Relaxed surfaces of GeMn7N2 (Fm-3m)

Miller indices refer to the conventional cell with roughly a = 7.9 Å. A slab's termination, or an adsorbate's site, needn't be the most stable one. Unless it was free, the lattice is the bulk crystal's, which may come from another functional.

A (100) slab (3 Ge, 21 Mn and 6 N atoms, net moment 10.9 μB), relaxed in r2SCAN+rVV10 with the first 10 atoms held:
30
Lattice="5.5977 0 0 0.0211 5.5976 0 0 0 24.194" pbc="T T F"
Ge 0 0 11.106
Mn 2.799 0 11.106
Mn 0.011 2.799 11.106
Mn 2.809 2.799 11.106
N 2.799 0 13.088
Mn 1.405 1.399 13.088
Mn 4.204 1.399 13.088
N 0.011 2.799 13.088
Mn 1.415 4.198 13.088
Mn 4.214 4.198 13.088
Mn 2.799 0 7.02
Mn 0.011 2.799 7.02
Ge 2.809 2.799 7.047
Mn 0 0 7.182
Mn 4.088 1.515 9.042
Mn 1.53 4.083 9.042
N 2.799 0 9.109
N 0.011 2.799 9.109
Mn 1.311 1.306 9.203
Mn 4.307 4.291 9.203
Ge 2.809 2.799 14.932
Mn 0 0 15.02
Mn 2.799 0 15.08
Mn 0.011 2.799 15.08
Mn 1.614 1.608 16.953
Mn 4.004 3.989 16.953
N 2.799 0 17.079
N 0.011 2.799 17.079
Mn 4.446 1.156 17.171
Mn 1.173 4.442 17.171

A (210) slab (6 Ge, 42 Mn and 12 N atoms, net moment 23.2 μB), relaxed in r2SCAN+rVV10 with the first 20 atoms held:
60
Lattice="7.9312 0 0 -3.9656 8.8406 0 0 0 24.0267" pbc="T T F"
Mn 0 2.655 10.684
N 1.983 2.655 10.684
Mn 3.966 2.655 10.684
N 5.948 2.655 10.684
Mn -1.983 7.075 10.684
Mn 1.983 7.075 10.684
Ge 0 0 11.57
Mn 3.966 0 11.57
Mn -1.983 4.42 11.57
Mn 1.983 4.42 11.57
Mn 1.983 1.765 12.456
Mn 5.948 1.765 12.456
N -1.983 6.186 12.456
Mn 0 6.186 12.456
N 1.983 6.186 12.456
Mn 3.966 6.186 12.456
Mn 0 3.531 13.342
Ge 3.966 3.531 13.342
Mn -1.983 7.951 13.342
Mn 1.983 7.951 13.342
Mn 0 4.333 7.037
Mn 3.966 4.548 7.125
Mn 1.934 0.437 7.201
Mn 5.997 0.437 7.201
N -1.97 4.521 7.2
N 1.97 4.521 7.2
Ge 3.966 1.835 8.005
Mn 0 1.8 8.152
Mn -1.823 6.127 8.183
Mn 1.823 6.127 8.183
Mn 2.019 3.427 8.807
Mn 5.912 3.427 8.807
Mn 3.966 7.847 8.779
N -1.97 7.994 8.849
N 1.97 7.994 8.849
Mn 0 8.165 8.988
Mn 3.966 5.272 9.838
Mn 1.864 0.828 9.921
Mn 6.067 0.828 9.921
Ge 0 5.302 9.919
Mn 0 0.91 14.142
N 1.997 0.884 14.245
N 5.934 0.884 14.245
Mn -2.041 5.193 14.152
Mn 2.041 5.193 14.152
Mn 3.966 0.77 14.276
Mn 2.043 2.676 15.123
Mn 5.889 2.676 15.123
Mn 3.966 7.029 15.123
Mn 0 4.168 15.998
N -1.974 4.485 15.963
N 1.974 4.485 15.963
Mn 1.711 0.051 16.097
Mn 6.22 0.051 16.097
Mn 3.966 4.464 16.16
Mn -1.593 6.322 16.499
Mn 1.593 6.322 16.499
Ge 0 1.803 16.663
Mn 3.966 1.779 16.817
Ge 0 8.141 17.06
